Relaxed structures from a DFT study of pyridine adsorbed on bare Cu(111)

They can include metastable forms and reference structures, such as a clean host or a free molecule. Learned potentials proposed many of the starting structures, and made any amorphous part.

A slab (C5Cu64H5N), relaxed in r2SCAN+rVV10 with the first 32 atoms held:
75
Lattice="10.07 0 0 -5.035 8.7209 0 0 0 27" pbc="T T F"
Cu 0 1.454 5
Cu 2.518 1.454 5
Cu 5.035 1.454 5
Cu 7.553 1.454 5
Cu -1.259 3.634 5
Cu 1.259 3.634 5
Cu 3.776 3.634 5
Cu 6.294 3.634 5
Cu -2.518 5.814 5
Cu 0 5.814 5
Cu 2.518 5.814 5
Cu 5.035 5.814 5
Cu -3.776 7.994 5
Cu -1.259 7.994 5
Cu 1.259 7.994 5
Cu 3.776 7.994 5
Cu 1.259 0.727 7.056
Cu 3.776 0.727 7.056
Cu 6.294 0.727 7.056
Cu 8.811 0.727 7.056
Cu 0 2.907 7.056
Cu 2.518 2.907 7.056
Cu 5.035 2.907 7.056
Cu 7.553 2.907 7.056
Cu -1.259 5.087 7.056
Cu 1.259 5.087 7.056
Cu 3.776 5.087 7.056
Cu 6.294 5.087 7.056
Cu -2.518 7.267 7.056
Cu 0 7.267 7.056
Cu 2.518 7.267 7.056
Cu 5.035 7.267 7.056
Cu 2.477 0.02 9.087
Cu 4.998 0.022 9.088
Cu 7.522 0.022 9.088
Cu 10.034 0.02 9.094
Cu 1.221 2.199 9.087
Cu 3.739 2.201 9.096
Cu 6.258 2.202 9.099
Cu 8.777 2.198 9.088
Cu -0.038 4.402 9.129
Cu 2.483 4.383 9.091
Cu 4.999 4.383 9.097
Cu 7.514 4.384 9.092
Cu -1.277 6.55 9.131
Cu 1.204 6.551 9.13
Cu 3.739 6.563 9.094
Cu 6.258 6.564 9.093
Cu -0.045 1.478 11.124
Cu 2.47 1.48 11.132
Cu 4.988 1.487 11.129
Cu 7.508 1.48 11.133
Cu -1.324 3.638 11.095
Cu 1.232 3.638 11.098
Cu 3.735 3.659 11.131
Cu 6.242 3.659 11.133
Cu -2.585 5.836 11.117
Cu 2.493 5.838 11.117
Cu 4.989 5.842 11.133
Cu -3.824 8.023 11.126
Cu -1.317 8.049 11.097
Cu 1.226 8.049 11.092
Cu 3.733 8.022 11.128
Cu -0.044 5.84 11.309
N -0.046 5.844 13.366
H -0.161 3.786 13.47
H 0.068 7.902 13.462
C -0.114 4.697 14.061
C 0.015 6.993 14.056
C -0.122 4.658 15.445
C 0.009 7.04 15.44
H -0.177 3.702 15.948
H 0.058 7.998 15.939
C -0.061 5.851 16.152
H -0.066 5.853 17.235

A slab (C5Cu64H5N), relaxed in r2SCAN+rVV10 with the first 32 atoms held:
75
Lattice="10.07 0 0 -5.035 8.7209 0 0 0 27" pbc="T T F"
Cu 0 1.454 5
Cu 2.518 1.454 5
Cu 5.035 1.454 5
Cu 7.553 1.454 5
Cu -1.259 3.634 5
Cu 1.259 3.634 5
Cu 3.776 3.634 5
Cu 6.294 3.634 5
Cu -2.518 5.814 5
Cu 0 5.814 5
Cu 2.518 5.814 5
Cu 5.035 5.814 5
Cu -3.776 7.994 5
Cu -1.259 7.994 5
Cu 1.259 7.994 5
Cu 3.776 7.994 5
Cu 1.259 0.727 7.056
Cu 3.776 0.727 7.056
Cu 6.294 0.727 7.056
Cu 8.811 0.727 7.056
Cu 0 2.907 7.056
Cu 2.518 2.907 7.056
Cu 5.035 2.907 7.056
Cu 7.553 2.907 7.056
Cu -1.259 5.087 7.056
Cu 1.259 5.087 7.056
Cu 3.776 5.087 7.056
Cu 6.294 5.087 7.056
Cu -2.518 7.267 7.056
Cu 0 7.267 7.056
Cu 2.518 7.267 7.056
Cu 5.035 7.267 7.056
Cu 2.499 0.011 9.13
Cu 4.979 0.012 9.13
Cu 7.519 0.025 9.086
Cu 10.033 0.025 9.085
Cu 1.219 2.201 9.085
Cu 3.742 2.202 9.092
Cu 6.259 2.2 9.094
Cu 8.773 2.203 9.094
Cu -0.038 4.378 9.087
Cu 2.481 4.38 9.096
Cu 4.999 4.382 9.099
Cu 7.518 4.381 9.095
Cu -1.297 6.584 9.132
Cu 1.224 6.561 9.087
Cu 3.741 6.563 9.096
Cu 6.258 6.559 9.093
Cu -0.048 1.482 11.122
Cu 2.461 1.51 11.097
Cu 4.996 1.5 11.115
Cu 7.51 1.481 11.128
Cu -1.303 3.658 11.128
Cu 1.212 3.66 11.131
Cu 3.73 3.666 11.133
Cu 6.249 3.66 11.134
Cu -2.576 5.826 11.117
Cu -0.028 5.816 11.097
Cu 2.477 5.838 11.127
Cu 4.985 5.839 11.133
Cu -3.852 8.015 11.098
Cu 1.244 8.018 11.095
Cu 3.731 8.023 11.131
Cu -1.303 8.021 11.311
N -1.298 8.049 13.369
H 1.952 0.36 13.462
H 0.488 7.02 13.478
C -0.294 7.493 14.066
C -2.286 8.643 14.057
C -0.24 7.513 15.449
C -2.305 8.705 15.439
H 1.905 0.479 15.936
H 0.597 7.048 15.954
C -1.263 8.131 16.153
H -1.249 8.165 17.236

A slab (C5Cu64H5N), relaxed in r2SCAN+rVV10 with the first 32 atoms held:
75
Lattice="10.07 0 0 -5.035 8.7209 0 0 0 27" pbc="T T F"
Cu 0 1.454 5
Cu 2.518 1.454 5
Cu 5.035 1.454 5
Cu 7.553 1.454 5
Cu -1.259 3.634 5
Cu 1.259 3.634 5
Cu 3.776 3.634 5
Cu 6.294 3.634 5
Cu -2.518 5.814 5
Cu 0 5.814 5
Cu 2.518 5.814 5
Cu 5.035 5.814 5
Cu -3.776 7.994 5
Cu -1.259 7.994 5
Cu 1.259 7.994 5
Cu 3.776 7.994 5
Cu 1.259 0.727 7.056
Cu 3.776 0.727 7.056
Cu 6.294 0.727 7.056
Cu 8.811 0.727 7.056
Cu 0 2.907 7.056
Cu 2.518 2.907 7.056
Cu 5.035 2.907 7.056
Cu 7.553 2.907 7.056
Cu -1.259 5.087 7.056
Cu 1.259 5.087 7.056
Cu 3.776 5.087 7.056
Cu 6.294 5.087 7.056
Cu -2.518 7.267 7.056
Cu 0 7.267 7.056
Cu 2.518 7.267 7.056
Cu 5.035 7.267 7.056
Cu 2.462 0.01 9.132
Cu 4.997 0.022 9.094
Cu 7.516 0.023 9.092
Cu 10.051 0.009 9.131
Cu 1.223 2.202 9.089
Cu 3.744 2.201 9.089
Cu 6.256 2.2 9.094
Cu 8.77 2.201 9.086
Cu -0.038 4.381 9.096
Cu 2.481 4.382 9.099
Cu 5 4.378 9.088
Cu 7.515 4.379 9.086
Cu -1.293 6.563 9.091
Cu 1.222 6.563 9.097
Cu 3.738 6.563 9.092
Cu 6.256 6.582 9.129
Cu -0.059 1.509 11.094
Cu 2.483 1.506 11.098
Cu 4.991 1.481 11.128
Cu 7.504 1.482 11.126
Cu -1.307 3.66 11.132
Cu 1.212 3.666 11.13
Cu 3.731 3.659 11.134
Cu 6.248 3.658 11.124
Cu -2.543 5.818 11.096
Cu -0.041 5.838 11.131
Cu 2.466 5.839 11.133
Cu 4.97 5.817 11.095
Cu -1.285 8.017 11.118
Cu 1.212 8.022 11.133
Cu 3.708 8.017 11.115
Cu -3.821 8.02 11.31
N -3.884 8.012 13.367
H 1.074 1.35 13.474
H 6.256 5.951 13.46
C 1.058 0.436 14.061
C -3.893 6.858 14.053
C 0.946 0.469 15.441
C 6.07 6.807 15.433
H 0.871 1.424 15.944
H 6.066 5.845 15.929
C -4.103 7.994 16.144
H -4.193 7.987 17.223

A slab (C5Cu64H5N), relaxed in rev-vdW-DF2 with the first 32 atoms held:
75
Lattice="10.204 0 0 -5.102 8.8369 0 0 0 27.3591" pbc="T T F"
Cu 0 1.473 5.066
Cu 2.551 1.473 5.066
Cu 5.102 1.473 5.066
Cu 7.653 1.473 5.066
Cu -1.276 3.682 5.066
Cu 1.276 3.682 5.066
Cu 3.826 3.682 5.066
Cu 6.378 3.682 5.066
Cu -2.551 5.891 5.066
Cu 0 5.891 5.066
Cu 2.551 5.891 5.066
Cu 5.102 5.891 5.066
Cu -3.826 8.1 5.066
Cu -1.276 8.1 5.066
Cu 1.276 8.1 5.066
Cu 3.826 8.1 5.066
Cu 1.276 0.737 7.15
Cu 3.826 0.737 7.15
Cu 6.378 0.737 7.15
Cu 8.928 0.737 7.15
Cu 0 2.946 7.15
Cu 2.551 2.946 7.15
Cu 5.102 2.946 7.15
Cu 7.653 2.946 7.15
Cu -1.276 5.155 7.15
Cu 1.276 5.155 7.15
Cu 3.826 5.155 7.15
Cu 6.378 5.155 7.15
Cu -2.551 7.364 7.15
Cu 0 7.364 7.15
Cu 2.552 7.364 7.15
Cu 5.102 7.364 7.15
Cu 2.512 0.019 9.203
Cu 5.069 0.02 9.205
Cu 7.625 0.019 9.206
Cu 10.17 0.017 9.213
Cu 1.24 2.225 9.203
Cu 3.792 2.228 9.214
Cu 6.344 2.229 9.217
Cu 8.897 2.225 9.206
Cu 2.52 4.439 9.208
Cu 5.069 4.439 9.216
Cu 7.617 4.44 9.21
Cu -0.035 4.46 9.248
Cu 3.792 6.648 9.211
Cu 6.345 6.649 9.211
Cu -1.29 6.634 9.251
Cu 1.222 6.635 9.251
Cu -1.335 3.683 11.241
Cu 1.255 3.681 11.239
Cu -1.33 8.153 11.239
Cu 1.247 8.151 11.241
Cu -0.04 1.494 11.273
Cu 2.508 1.496 11.28
Cu 5.06 1.502 11.278
Cu 7.613 1.496 11.281
Cu 3.791 3.703 11.279
Cu 6.331 3.704 11.282
Cu -2.613 5.91 11.264
Cu 2.531 5.911 11.263
Cu 5.061 5.916 11.282
Cu -3.869 8.125 11.275
Cu 3.788 8.124 11.277
Cu -0.04 5.914 11.472
H 0.026 3.837 13.645
N -0.051 5.91 13.551
H -0.13 7.981 13.655
C -0.014 4.753 14.243
C -0.103 7.062 14.249
C -0.026 4.708 15.632
C -0.12 7.1 15.638
H 0.006 3.741 16.135
H -0.165 8.063 16.145
C -0.081 5.902 16.348
H -0.094 5.899 17.438

A slab (C5Cu64H5N), relaxed in vdW-DF2 with the first 32 atoms held:
75
Lattice="10.6168 0 0 -5.3084 9.1944 0 0 0 28.4661" pbc="T T F"
Cu 0 1.533 5.271
Cu 2.655 1.533 5.271
Cu 5.308 1.533 5.271
Cu 7.963 1.533 5.271
Cu -1.327 3.831 5.271
Cu 1.327 3.831 5.271
Cu 3.981 3.831 5.271
Cu 6.636 3.831 5.271
Cu -2.655 6.13 5.271
Cu 0 6.13 5.271
Cu 2.655 6.13 5.271
Cu 5.308 6.13 5.271
Cu -3.981 8.428 5.271
Cu -1.327 8.428 5.271
Cu 1.327 8.428 5.271
Cu 3.981 8.428 5.271
Cu 1.327 0.766 7.439
Cu 3.981 0.766 7.439
Cu 6.636 0.766 7.439
Cu 9.289 0.766 7.439
Cu 0 3.065 7.439
Cu 2.655 3.065 7.439
Cu 5.308 3.065 7.439
Cu 7.963 3.065 7.439
Cu -1.327 5.363 7.439
Cu 1.327 5.363 7.439
Cu 3.981 5.363 7.439
Cu 6.636 5.363 7.439
Cu -2.655 7.662 7.439
Cu 0 7.662 7.439
Cu 2.655 7.662 7.439
Cu 5.308 7.662 7.439
Cu 2.624 0.014 9.572
Cu 5.285 0.015 9.573
Cu 7.947 0.015 9.572
Cu 10.594 0.013 9.585
Cu 1.302 2.31 9.571
Cu 3.957 2.314 9.585
Cu 6.612 2.315 9.587
Cu 9.27 2.31 9.574
Cu -0.025 4.641 9.631
Cu 2.634 4.614 9.577
Cu 5.285 4.613 9.587
Cu 7.938 4.614 9.58
Cu -1.328 6.896 9.631
Cu 1.279 6.896 9.632
Cu 3.958 6.912 9.579
Cu 6.613 6.913 9.58
Cu -0.022 1.545 11.739
Cu 2.629 1.547 11.746
Cu 7.942 1.548 11.744
Cu 5.284 1.556 11.742
Cu -1.372 3.82 11.702
Cu 1.329 3.817 11.696
Cu 3.964 3.844 11.745
Cu 6.606 3.845 11.746
Cu -2.703 6.14 11.724
Cu 2.66 6.141 11.718
Cu 5.286 6.147 11.747
Cu -4.007 8.445 11.741
Cu 3.962 8.444 11.742
Cu -1.367 8.479 11.696
Cu 1.321 8.479 11.693
Cu -0.022 6.146 11.971
N 0.017 6.164 14.175
H 0.054 4.095 14.303
H -0.014 8.235 14.272
C 0.068 5.012 14.881
C 0.03 7.329 14.864
C 0.137 4.982 16.273
C 0.097 7.383 16.255
H 0.178 4.03 16.785
H 0.106 8.344 16.752
C 0.154 6.189 16.977
H 0.209 6.198 18.058
